Relaxed structures: P3221 SiO2(10-10) on P3121 AlPO4(0001)

3 cells of SiO2(10-10) on 4 of AlPO4(0001), with [1-210] along [2-1-10]; the film is strained by +4.9% and +0.4% in the plane and −1.4% along its normal. The learned potential PET-MAD placed the film on the substrate, for up to three pairs of terminations. DFT then relaxed up to 6 Å on each side of the interface, with the rest of the substrate held and the rest of the film rigid, and the same atoms of each slab alone.

The interface (24 Al, 186 O, 24 P and 45 Si atoms), relaxed in r2SCAN+rVV10:
279
Lattice="-2.446 4.2365 0 -14.6757 -8.473 0 0 0 56" pbc="T T F"
O -14.591 -4.038 6.96
O -7.253 0.199 6.96
O -9.304 -3.975 7.218
O -1.966 0.262 7.218
O -15.741 -5.863 8.342
O -11.046 -5.642 8.312
P -14.959 -4.503 8.283
Al -8.043 -3.338 8.302
O -8.403 -1.627 8.342
O -3.708 -1.406 8.312
P -7.622 -0.267 8.283
Al -0.705 0.899 8.302
P -10.258 -4.415 8.373
P -2.92 -0.179 8.373
O -13.651 -7.634 8.911
O -6.313 -3.398 8.911
O -10.954 -3.158 8.919
O -3.616 1.078 8.919
O -13.905 -4.649 9.406
O -6.567 -0.412 9.406
O -8.932 -4.548 9.45
O -1.594 -0.312 9.45
Al -13.369 -6.176 10.093
Al -10.987 -1.93 10.138
Al -6.031 -1.939 10.093
Al -3.649 2.307 10.138
O -11.887 -5.99 10.926
O -4.549 -1.753 10.926
O -9.458 -1.721 10.934
O -2.12 2.515 10.934
O -14.481 -6.685 11.367
O -12.013 -2.434 11.439
O -7.143 -2.449 11.367
O -4.676 1.803 11.439
P -13.408 -2.271 12.018
P -8.521 -2.264 12.006
P -6.07 1.966 12.018
P -1.183 1.973 12.006
O -13.885 -3.619 12.541
O -8.993 -3.619 12.541
O -6.548 0.618 12.541
O -1.656 0.618 12.541
O -15.83 -5.511 13.174
O -10.938 -5.511 13.174
O -8.492 -1.275 13.174
O -3.6 -1.275 13.174
Al -14.864 -4.237 13.843
Al -9.973 -4.237 13.843
Al -7.527 0 13.843
Al -2.635 0 13.843
O -13.384 -7.198 14.513
O -10.938 -2.962 14.513
O -6.046 -2.962 14.513
O -3.6 1.275 14.513
O -13.885 -4.854 15.146
O -8.994 -4.854 15.146
O -6.548 -0.618 15.146
O -1.656 -0.618 15.146
P -13.357 -6.189 15.657
P -10.911 -1.952 15.657
P -6.019 -1.952 15.657
P -3.573 2.284 15.657
O -11.937 -5.979 16.169
O -9.491 -1.743 16.169
O -4.599 -1.743 16.169
O -2.153 2.494 16.169
O -14.218 -6.717 16.802
O -11.772 -2.48 16.802
O -6.88 -2.48 16.802
O -4.434 1.756 16.802
Al -13.358 -2.282 17.471
Al -8.467 -2.282 17.471
Al -6.021 1.955 17.471
Al -1.129 1.955 17.471
O -13.98 -3.755 18.14
O -9.088 -3.755 18.14
O -6.642 0.482 18.14
O -1.75 0.481 18.14
O -15.759 -5.362 18.774
O -10.867 -5.362 18.774
O -8.421 -1.125 18.774
O -3.529 -1.125 18.774
P -14.867 -4.237 19.285
P -9.975 -4.237 19.285
P -7.529 0 19.285
P -2.638 0 19.285
O -13.313 -7.348 19.796
O -10.867 -3.112 19.796
O -5.975 -3.111 19.796
O -3.529 1.125 19.796
O -13.98 -4.718 20.43
O -9.088 -4.718 20.43
O -6.642 -0.482 20.43
O -1.75 -0.481 20.43
Al -13.358 -6.191 21.099
Al -10.912 -1.955 21.099
Al -6.021 -1.955 21.099
Al -3.575 2.282 21.099
O -11.772 -5.993 21.768
O -9.326 -1.756 21.768
O -4.434 -1.756 21.768
O -1.988 2.48 21.768
O -14.383 -6.73 22.401
O -11.937 -2.494 22.401
O -7.045 -2.494 22.401
O -4.599 1.743 22.401
P -13.322 -2.183 22.92
P -8.439 -2.183 22.906
P -15.768 -6.364 22.952
P -6.016 2.025 22.981
O -13.813 -3.492 23.513
O -9.003 -3.393 23.602
O -1.789 0.935 23.636
O -8.336 -0.942 23.75
O -6.421 0.794 23.803
O -10.865 -5.294 23.947
O -15.616 -5.297 24.041
O -3.606 -1.039 24.006
Al -2.748 0.193 24.845
Al -9.625 -4.431 24.868
Al -14.405 -4.345 24.879
Al -7.547 -0.123 24.989
O -10.688 -1.227 25.132
O -6.047 -2.909 25.466
O -1.452 -0.545 25.725
O -13.082 -4.951 25.869
O -15.025 -3.109 25.926
O -9.774 -3.253 26.188
O -3.836 1.203 26.167
P -9.81 -1.718 26.284
O -8.388 -1.158 26.263
O -5.965 -0.646 26.349
P -12.2 -6.004 26.511
O -10.696 -5.63 26.474
P -5.725 -2.172 26.732
P -3.287 2.702 26.681
O -1.842 2.656 26.859
O -4.224 -2.317 27.071
Al -5.316 0.792 27.246
O -10.458 -1.238 27.59
O -6.569 -2.688 27.935
O -12.434 -6.103 28.02
Al -9.712 -5.377 28.027
O -4.212 2.895 27.977
O -4.998 0.109 28.78
O -10.095 -3.962 28.904
O -12.407 -2.561 28.972
O -14.501 -5.76 29.296
O -7.522 -0.1 29.354
Si -6.332 -3.344 29.5
Si -12.905 -5.96 29.556
Si -3.817 3.239 29.584
O -2.538 2.3 29.685
Si -11.311 -3.406 29.767
Si -6.023 -0.406 29.914
O -0.921 0.469 30.074
Si -15.704 -6.377 30.165
O -12.123 -4.768 30.287
O -7.511 -4.121 30.299
O -15.17 -3.121 30.341
O -5.909 -1.985 30.272
O -2.695 -1.453 30.384
O -10.695 -2.437 30.969
O -5.768 0.364 31.304
Si -10.186 -1 31.517
O -15.538 -5.53 31.554
Si -15.091 -3.956 31.715
Si -5.265 1.839 31.707
O -8.7 -1.091 32.208
O -13.598 -3.826 32.283
O -3.753 1.779 32.261
O -13.705 -7.527 32.738
O -8.811 -4.744 32.662
O -3.884 -1.822 32.766
O -11.385 -4.886 33.378
O -6.492 -2.059 33.363
O -1.607 0.73 33.377
Si -12.706 -3.992 33.61
Si -7.835 -1.176 33.576
Si -2.908 1.649 33.625
Si -14.756 -8.009 33.852
Si -9.864 -5.184 33.852
Si -4.972 -2.36 33.852
O -12.2 -2.543 34.091
O -7.308 0.281 34.091
O -2.416 3.105 34.091
O -13.712 -4.68 34.676
O -8.82 -1.856 34.676
O -3.928 0.969 34.676
O -14.422 -7.221 35.224
O -9.53 -4.397 35.224
O -4.638 -1.573 35.224
Si -13.836 -5.826 35.806
Si -8.944 -3.002 35.806
Si -4.052 -0.178 35.806
O -12.336 -6.02 36.389
O -7.444 -3.196 36.389
O -2.553 -0.371 36.389
O -14.888 -5.357 36.938
O -9.996 -2.533 36.938
O -5.104 0.291 36.938
O -12.607 -2.78 37.521
O -7.715 0.045 37.521
O -2.823 2.869 37.521
Si -11.486 -6.121 37.76
Si -6.594 -3.297 37.76
Si -1.702 -0.472 37.76
Si -15.979 -5.891 38.015
Si -11.087 -3.066 38.015
Si -6.195 -0.242 38.015
O -10.977 -4.662 38.254
O -6.085 -1.837 38.254
O -1.193 0.987 38.254
O -12.489 -6.798 38.839
O -7.597 -3.974 38.839
O -2.705 -1.15 38.839
O -15.645 -5.103 39.387
O -10.753 -2.279 39.387
O -5.861 0.546 39.387
Si -15.059 -3.708 39.969
Si -10.167 -0.884 39.969
Si -5.275 1.941 39.969
O -13.559 -3.901 40.552
O -8.667 -1.077 40.552
O -3.776 1.747 40.552
O -13.665 -7.476 41.101
O -8.773 -4.652 41.101
O -3.881 -1.827 41.101
O -11.384 -4.898 41.684
O -6.492 -2.074 41.684
O -1.6 0.751 41.684
Si -12.709 -4.003 41.923
Si -7.817 -1.178 41.923
Si -2.925 1.646 41.923
Si -14.756 -8.009 42.177
Si -9.864 -5.184 42.177
Si -4.972 -2.36 42.177
O -12.2 -2.543 42.417
O -7.308 0.281 42.417
O -2.416 3.105 42.417
O -13.712 -4.68 43.002
O -8.82 -1.856 43.002
O -3.928 0.969 43.002
O -14.43 -7.214 43.547
O -9.539 -4.39 43.547
O -4.647 -1.565 43.547
Si -13.82 -5.831 44.129
Si -8.928 -3.007 44.129
Si -4.037 -0.183 44.129
O -12.329 -6.044 44.715
O -7.437 -3.219 44.715
O -2.545 -0.395 44.715
O -14.823 -5.355 45.303
O -9.931 -2.53 45.303
O -5.04 0.294 45.303
O -12.548 -2.729 45.727
O -7.656 0.095 45.727
O -2.764 2.92 45.727
Si -11.433 -6.112 46.055
Si -6.541 -3.288 46.055
Si -1.649 -0.463 46.055
Si -15.976 -5.876 46.324
Si -11.084 -3.052 46.324
Si -6.192 -0.228 46.324
O -10.994 -4.643 46.554
O -6.103 -1.818 46.554
O -1.211 1.006 46.554
O -12.311 -6.901 47.174
O -7.419 -4.077 47.174
O -2.527 -1.253 47.174
O -15.711 -5.043 47.692
O -10.819 -2.219 47.692
O -5.927 0.606 47.692
Si -14.557 -3.987 48.076
Si -9.665 -1.163 48.076
Si -4.773 1.662 48.076
O -13.418 -4.236 49.035
O -8.526 -1.412 49.035
O -3.634 1.412 49.035

The strained slab of P3221 SiO2(10-10) alone (90 O and 45 Si atoms), relaxed in r2SCAN+rVV10:
135
Lattice="-2.446 4.2365 0 -14.6757 -8.473 0 0 0 34.56" pbc="T T F"
O -10.815 -2.318 6.933
O -4.788 0.41 7.322
O -13.971 -5.758 7.511
O -10.967 -6.004 7.684
O -7.576 0.177 7.818
O -2.24 2.92 7.766
Si -11.884 -2.453 8.013
Si -12.388 -5.519 8.226
Si -5.939 -0.058 8.208
Si -15.342 -5.91 8.334
O -12.416 -3.962 8.531
Si -6.241 -3.223 8.528
Si -3.449 3.632 8.514
O -6.067 -1.685 8.596
O -0.899 0.955 8.657
O -2.286 -1.21 9.197
O -7.456 -3.839 9.298
O -12.675 -6.495 9.513
O -11.241 -1.905 9.531
O -15.416 -4.985 9.655
O -5.937 0.638 9.731
Si -10.309 -0.875 10.297
Si -14.998 -3.574 10.389
Si -5.217 1.911 10.372
O -8.795 -1.183 10.936
O -13.558 -3.809 11.021
O -3.738 1.671 10.98
O -13.701 -7.567 11.493
O -3.842 -1.817 11.493
O -8.762 -4.595 11.552
O -11.386 -4.911 12.106
O -6.479 -2.034 12.053
O -1.593 0.739 12.093
Si -12.695 -4.002 12.35
Si -7.866 -1.192 12.284
Si -2.908 1.633 12.364
Si -14.754 -8.016 12.59
Si -9.862 -5.192 12.59
Si -4.971 -2.367 12.59
O -12.198 -2.551 12.829
O -7.306 0.274 12.829
O -2.414 3.098 12.829
O -13.71 -4.687 13.415
O -8.818 -1.863 13.415
O -3.926 0.962 13.415
O -14.42 -7.228 13.963
O -9.529 -4.404 13.963
O -4.637 -1.58 13.963
Si -13.834 -5.833 14.545
Si -8.943 -3.009 14.545
Si -4.051 -0.185 14.545
O -12.335 -6.027 15.128
O -7.443 -3.203 15.128
O -2.551 -0.378 15.128
O -14.887 -5.365 15.677
O -9.995 -2.54 15.677
O -5.103 0.284 15.677
O -12.605 -2.787 16.259
O -7.713 0.037 16.259
O -2.821 2.862 16.259
Si -11.484 -6.128 16.499
Si -6.592 -3.304 16.499
Si -1.701 -0.479 16.499
Si -15.977 -5.898 16.753
Si -11.085 -3.073 16.753
Si -6.194 -0.249 16.753
O -10.975 -4.669 16.992
O -6.083 -1.845 16.992
O -1.191 0.98 16.992
O -12.487 -6.806 17.578
O -7.595 -3.981 17.578
O -2.703 -1.157 17.578
O -15.643 -5.11 18.125
O -10.751 -2.286 18.125
O -5.86 0.539 18.125
Si -15.057 -3.715 18.708
Si -10.165 -0.891 18.708
Si -5.274 1.934 18.708
O -13.558 -3.909 19.291
O -8.666 -1.084 19.291
O -3.774 1.74 19.291
O -13.664 -7.483 19.84
O -8.772 -4.659 19.84
O -3.88 -1.834 19.84
O -11.382 -4.905 20.422
O -6.49 -2.081 20.422
O -1.598 0.743 20.422
Si -12.707 -4.01 20.662
Si -7.815 -1.185 20.662
Si -2.924 1.639 20.662
Si -14.754 -8.016 20.916
Si -9.862 -5.192 20.916
Si -4.971 -2.367 20.916
O -12.198 -2.551 21.155
O -7.306 0.274 21.155
O -2.414 3.098 21.155
O -13.71 -4.687 21.741
O -8.818 -1.863 21.741
O -3.926 0.962 21.741
O -14.429 -7.221 22.286
O -9.537 -4.397 22.286
O -4.645 -1.572 22.286
Si -13.819 -5.838 22.868
Si -8.927 -3.014 22.868
Si -4.035 -0.19 22.868
O -12.327 -6.051 23.453
O -7.435 -3.226 23.453
O -2.543 -0.402 23.453
O -14.822 -5.362 24.041
O -9.93 -2.538 24.041
O -5.038 0.287 24.041
O -12.547 -2.736 24.465
O -7.655 0.088 24.465
O -2.763 2.913 24.465
Si -11.431 -6.119 24.794
Si -6.54 -3.295 24.794
Si -1.648 -0.471 24.794
Si -15.975 -5.883 25.062
Si -11.083 -3.059 25.062
Si -6.191 -0.235 25.062
O -10.993 -4.65 25.293
O -6.101 -1.825 25.293
O -1.209 0.999 25.293
O -12.309 -6.909 25.912
O -7.418 -4.084 25.912
O -2.526 -1.26 25.912
O -15.71 -5.05 26.431
O -10.818 -2.226 26.431
O -5.926 0.599 26.431
Si -14.555 -3.994 26.814
Si -9.663 -1.17 26.814
Si -4.771 1.654 26.814
O -13.416 -4.243 27.773
O -8.524 -1.419 27.773
O -3.632 1.405 27.773

The interface (24 Al, 186 O, 24 P and 45 Si atoms), relaxed in r2SCAN+rVV10:
279
Lattice="-2.446 4.2365 0 -14.6757 -8.473 0 0 0 56" pbc="T T F"
O -14.591 -4.038 7.019
O -7.253 0.199 7.019
O -9.304 -3.975 7.277
O -1.966 0.262 7.277
P -14.959 -4.503 8.342
P -7.622 -0.267 8.342
O -15.741 -5.863 8.401
O -11.046 -5.642 8.371
P -10.258 -4.415 8.432
Al -8.043 -3.338 8.361
O -8.403 -1.627 8.401
O -3.708 -1.406 8.371
P -2.92 -0.179 8.432
Al -0.705 0.899 8.361
O -13.651 -7.634 8.97
O -6.313 -3.398 8.97
O -10.954 -3.158 8.978
O -3.616 1.078 8.978
O -13.905 -4.649 9.466
O -8.932 -4.548 9.51
O -6.567 -0.412 9.466
O -1.594 -0.312 9.51
Al -13.369 -6.176 10.152
Al -10.987 -1.93 10.197
Al -6.031 -1.939 10.152
Al -3.649 2.307 10.197
O -11.887 -5.99 10.985
O -4.549 -1.753 10.985
O -9.458 -1.721 10.994
O -2.12 2.515 10.994
O -14.481 -6.685 11.426
O -7.143 -2.449 11.426
O -12.013 -2.434 11.498
O -4.676 1.803 11.498
P -13.408 -2.271 12.078
P -8.521 -2.264 12.065
P -6.07 1.966 12.078
P -1.183 1.973 12.065
O -13.885 -3.619 12.6
O -8.993 -3.619 12.6
O -6.548 0.618 12.6
O -1.656 0.618 12.6
O -15.83 -5.511 13.234
O -10.938 -5.511 13.234
O -8.492 -1.275 13.234
O -3.6 -1.275 13.234
Al -14.864 -4.237 13.903
Al -9.973 -4.237 13.903
Al -7.527 0 13.903
Al -2.635 0 13.903
O -13.384 -7.198 14.572
O -10.938 -2.962 14.572
O -6.046 -2.962 14.572
O -3.6 1.275 14.572
O -13.885 -4.854 15.205
O -8.994 -4.854 15.205
O -6.548 -0.618 15.205
O -1.656 -0.618 15.205
P -13.357 -6.189 15.716
P -10.911 -1.952 15.716
P -6.019 -1.952 15.716
P -3.573 2.284 15.716
O -11.937 -5.979 16.228
O -9.491 -1.743 16.228
O -4.599 -1.743 16.228
O -2.153 2.494 16.228
O -14.218 -6.717 16.861
O -11.772 -2.48 16.861
O -6.88 -2.48 16.861
O -4.434 1.756 16.861
Al -13.358 -2.282 17.53
Al -8.467 -2.282 17.53
Al -6.021 1.955 17.53
Al -1.129 1.955 17.53
O -13.98 -3.755 18.199
O -9.088 -3.755 18.199
O -6.642 0.482 18.199
O -1.75 0.481 18.199
O -15.759 -5.362 18.833
O -10.867 -5.362 18.833
O -8.421 -1.125 18.833
O -3.529 -1.125 18.833
P -14.867 -4.237 19.344
P -9.975 -4.237 19.344
P -7.529 0 19.344
P -2.638 0 19.344
O -13.313 -7.348 19.855
O -10.867 -3.112 19.855
O -5.975 -3.111 19.855
O -3.529 1.125 19.855
O -13.98 -4.718 20.489
O -9.088 -4.718 20.489
O -6.642 -0.482 20.489
O -1.75 -0.481 20.489
Al -13.358 -6.191 21.158
Al -10.912 -1.955 21.158
Al -6.021 -1.955 21.158
Al -3.575 2.282 21.158
O -11.772 -5.993 21.827
O -9.326 -1.756 21.827
O -4.434 -1.756 21.827
O -1.988 2.48 21.827
O -14.383 -6.73 22.461
O -11.937 -2.494 22.461
O -7.045 -2.494 22.461
O -4.599 1.743 22.461
P -8.449 -2.251 22.941
P -15.792 -6.493 22.988
P -13.332 -2.155 23.011
P -6.034 1.959 23.013
O -8.982 -3.577 23.448
O -1.614 0.66 23.562
O -13.85 -3.428 23.685
O -6.665 0.716 23.652
O -10.916 -5.258 24.038
O -8.476 -1.179 23.994
O -15.738 -5.455 24.124
O -3.51 -1.231 24.137
Al -10.075 -3.888 24.753
Al -14.557 -4.438 24.898
Al -2.421 -0.12 24.894
Al -7.898 0.134 24.914
O -6.289 -2.54 25.261
O -10.749 -2.397 25.405
O -3.388 1.026 25.737
O -13.311 -5.288 25.784
O -9.009 -4.324 26.026
O -15.319 -3.462 26.138
O -3.806 3.414 26.108
O -6.557 -0.262 26.246
P -10.448 -1.19 26.343
O -9.041 -0.653 26.298
P -6.289 -1.794 26.568
P -12.609 -6.302 26.661
O -11.115 -5.97 26.794
P -3.654 2.065 26.81
O -4.929 -1.885 27.241
O -7.326 -2.308 27.602
O -4.916 1.684 27.562
Al -6.431 0.942 27.706
O -10.811 -1.601 27.792
O -2.537 2.088 27.859
O -13.123 -6.237 28.141
Al -12.443 -2.053 28.134
O -12.429 -3.722 28.364
O -6.923 -0.124 28.932
Si -12.556 -5.066 29.16
Si -7.286 -1.658 29.157
Si -2.553 1.808 29.543
O -10.921 -5.489 29.577
O -1.131 1.121 29.741
O -6.117 -2.422 29.942
O -8.697 -1.964 29.856
O -3.775 0.761 29.934
O -2.884 3.151 30.268
O -13.398 -4.97 30.446
O -11.059 -1.237 30.693
O -6.082 1.769 30.856
O -15.749 -3.87 31.04
Si -10.128 -5.113 31.078
Si -9.695 -2.009 31.12
Si -0.313 0.463 31.065
Si -5.163 -2.135 31.234
Si -4.76 0.882 31.222
O -10.204 -3.537 31.374
Si -14.645 -4.948 31.523
O -5.315 -0.588 31.628
O -15.031 -6.437 31.832
O -10.749 -5.973 32.252
O -5.768 -3.034 32.422
O -9.002 -1.329 32.407
O -1.037 -0.135 32.431
O -4.009 1.487 32.497
O -13.852 -4.279 32.758
Si -8.768 0.005 33.337
Si -3.881 2.866 33.337
Si -13.699 -2.834 33.376
O -7.782 -3.857 33.944
O -12.651 -6.576 33.971
O -2.908 -1.075 33.965
O -12.567 -3.049 34.501
O -7.675 -0.224 34.501
O -2.783 2.6 34.501
O -14.848 -5.626 35.083
O -9.956 -2.802 35.083
O -5.065 0.022 35.083
Si -13.523 -6.522 35.323
Si -8.631 -3.697 35.323
Si -3.739 -0.873 35.323
Si -16.368 -5.34 35.577
Si -11.476 -2.516 35.577
Si -6.584 0.309 35.577
O -14.032 -7.981 35.816
O -9.14 -5.157 35.816
O -4.248 -2.332 35.816
O -12.52 -5.845 36.402
O -7.628 -3.02 36.402
O -2.736 -0.196 36.402
O -11.81 -3.303 36.949
O -6.918 -0.479 36.949
O -2.026 2.345 36.949
Si -12.396 -4.698 37.532
Si -7.504 -1.874 37.532
Si -2.612 0.95 37.532
O -13.896 -4.505 38.114
O -9.004 -1.68 38.114
O -4.112 1.144 38.114
O -11.344 -5.167 38.663
O -6.452 -2.343 38.663
O -1.56 0.482 38.663
O -13.625 -7.745 39.246
O -8.733 -4.92 39.246
O -3.842 -2.096 39.246
Si -14.746 -4.404 39.486
Si -9.854 -1.579 39.486
Si -4.962 1.245 39.486
Si -15.145 -7.458 39.74
Si -10.253 -4.634 39.74
Si -5.361 -1.81 39.74
O -15.255 -5.863 39.979
O -10.363 -3.038 39.979
O -5.471 -0.214 39.979
O -13.743 -3.726 40.565
O -8.851 -0.902 40.565
O -3.959 1.922 40.565
O -10.587 -5.422 41.112
O -5.695 -2.597 41.112
O -0.803 0.227 41.112
Si -13.619 -2.58 41.694
Si -8.727 0.244 41.694
Si -3.835 3.069 41.694
O -12.673 -6.623 42.277
O -7.781 -3.799 42.277
O -2.889 -0.974 42.277
O -12.567 -3.049 42.826
O -7.675 -0.224 42.826
O -2.783 2.6 42.826
O -14.848 -5.626 43.409
O -9.956 -2.802 43.409
O -5.065 0.022 43.409
Si -13.523 -6.522 43.648
Si -8.631 -3.697 43.648
Si -3.739 -0.873 43.648
Si -16.37 -5.343 43.9
Si -11.478 -2.518 43.9
Si -6.587 0.306 43.9
O -14.027 -7.982 44.155
O -9.135 -5.157 44.155
O -4.243 -2.333 44.155
O -12.517 -5.852 44.734
O -7.625 -3.028 44.734
O -2.733 -0.203 44.734
O -11.845 -3.31 45.26
O -6.953 -0.486 45.26
O -2.062 2.338 45.26
Si -12.443 -4.689 45.859
Si -7.551 -1.865 45.859
Si -2.659 0.96 45.859
O -13.904 -4.611 46.498
O -9.012 -1.786 46.498
O -4.12 1.038 46.498
O -11.335 -5.116 46.993
O -6.443 -2.292 46.993
O -1.551 0.533 46.993
O -16.164 -4.197 47.619
O -11.272 -1.373 47.619
O -6.38 1.452 47.619
Si -14.933 -7.48 47.756
Si -10.041 -4.656 47.756
Si -5.149 -1.831 47.756
Si -14.549 -4.466 48.027
Si -9.657 -1.642 48.027
Si -4.765 1.183 48.027
O -14.766 -6.1 48.461
O -9.874 -3.276 48.461
O -4.982 -0.452 48.461
O -13.843 -3.497 48.969
O -8.951 -0.672 48.969
O -4.059 2.152 48.969

The strained slab of P3221 SiO2(10-10) alone (90 O and 45 Si atoms), relaxed in r2SCAN+rVV10:
135
Lattice="-2.446 4.2365 0 -14.6757 -8.473 0 0 0 33.6" pbc="T T F"
O -12.09 -2.564 7.438
O -7.206 0.276 7.442
O -2.317 3.103 7.446
O -14.344 -4.255 7.522
O -9.451 -1.426 7.519
O -4.564 1.402 7.52
Si -12.985 -3.696 8.25
Si -10.888 -1.761 8.245
Si -8.097 -0.862 8.25
Si -6.002 1.075 8.25
Si -3.205 1.959 8.248
Si -15.783 -4.577 8.25
O -2.055 0.837 8.55
O -11.843 -4.82 8.566
O -6.952 -1.984 8.566
O -14.015 -7.431 8.714
O -9.129 -4.621 8.708
O -4.238 -1.781 8.714
Si -15.433 -7.142 9.437
Si -10.539 -4.323 9.442
Si -5.65 -1.488 9.446
O -15.488 -5.523 9.556
O -10.589 -2.704 9.552
O -5.705 0.132 9.557
O -13.502 -3.148 9.687
O -8.616 -0.318 9.687
O -3.723 2.489 9.691
O -10.634 -5.075 10.864
O -5.744 -2.246 10.865
O -0.856 0.57 10.854
Si -13.576 -2.376 11.098
Si -8.685 0.452 11.099
Si -3.794 3.269 11.097
O -12.659 -6.653 11.618
O -7.767 -3.826 11.619
O -2.876 -1.005 11.618
O -12.557 -3.039 12.168
O -7.665 -0.215 12.168
O -2.773 2.609 12.168
O -14.839 -5.617 12.751
O -9.947 -2.793 12.751
O -5.055 0.032 12.751
Si -13.514 -6.512 12.99
Si -8.622 -3.688 12.99
Si -3.73 -0.864 12.99
Si -16.358 -5.331 13.244
Si -11.466 -2.506 13.244
Si -6.574 0.318 13.244
O -14.023 -7.972 13.483
O -9.131 -5.147 13.483
O -4.239 -2.323 13.483
O -12.511 -5.835 14.069
O -7.619 -3.011 14.069
O -2.727 -0.186 14.069
O -11.8 -3.294 14.617
O -6.909 -0.47 14.617
O -2.017 2.355 14.617
Si -12.386 -4.689 15.199
Si -7.495 -1.865 15.199
Si -2.603 0.96 15.199
O -13.886 -4.495 15.782
O -8.994 -1.671 15.782
O -4.102 1.153 15.782
O -11.334 -5.158 16.331
O -6.442 -2.333 16.331
O -1.55 0.491 16.331
O -13.616 -7.735 16.913
O -8.724 -4.911 16.913
O -3.832 -2.087 16.913
Si -14.737 -4.394 17.153
Si -9.845 -1.57 17.153
Si -4.953 1.254 17.153
Si -15.135 -7.449 17.407
Si -10.243 -4.625 17.407
Si -5.352 -1.8 17.407
O -15.246 -5.853 17.646
O -10.354 -3.029 17.646
O -5.462 -0.205 17.646
O -13.734 -3.717 18.232
O -8.842 -0.893 18.232
O -3.95 1.932 18.232
O -10.578 -5.412 18.779
O -5.686 -2.588 18.779
O -0.794 0.236 18.779
Si -13.609 -2.571 19.362
Si -8.717 0.254 19.362
Si -3.825 3.078 19.362
O -12.663 -6.614 19.945
O -7.771 -3.789 19.945
O -2.879 -0.965 19.945
O -12.557 -3.039 20.494
O -7.665 -0.215 20.494
O -2.773 2.609 20.494
O -14.839 -5.617 21.076
O -9.947 -2.793 21.076
O -5.055 0.032 21.076
Si -13.514 -6.512 21.316
Si -8.622 -3.688 21.316
Si -3.73 -0.864 21.316
Si -16.361 -5.333 21.568
Si -11.469 -2.509 21.568
Si -6.577 0.315 21.568
O -14.018 -7.972 21.823
O -9.126 -5.148 21.823
O -4.234 -2.324 21.823
O -12.507 -5.843 22.402
O -7.615 -3.018 22.402
O -2.723 -0.194 22.402
O -11.836 -3.301 22.927
O -6.944 -0.477 22.927
O -2.052 2.348 22.927
Si -12.434 -4.679 23.527
Si -7.542 -1.855 23.527
Si -2.65 0.969 23.527
O -13.895 -4.601 24.165
O -9.003 -1.777 24.165
O -4.111 1.047 24.165
O -11.325 -5.107 24.66
O -6.433 -2.282 24.66
O -1.541 0.542 24.66
O -16.154 -4.188 25.286
O -11.262 -1.363 25.286
O -6.37 1.461 25.286
Si -14.923 -7.471 25.423
Si -10.031 -4.646 25.423
Si -5.139 -1.822 25.423
Si -14.539 -4.457 25.694
Si -9.647 -1.632 25.694
Si -4.755 1.192 25.694
O -14.757 -6.091 26.128
O -9.864 -3.267 26.128
O -4.973 -0.442 26.128
O -13.834 -3.487 26.636
O -8.942 -0.663 26.636
O -4.05 2.161 26.636
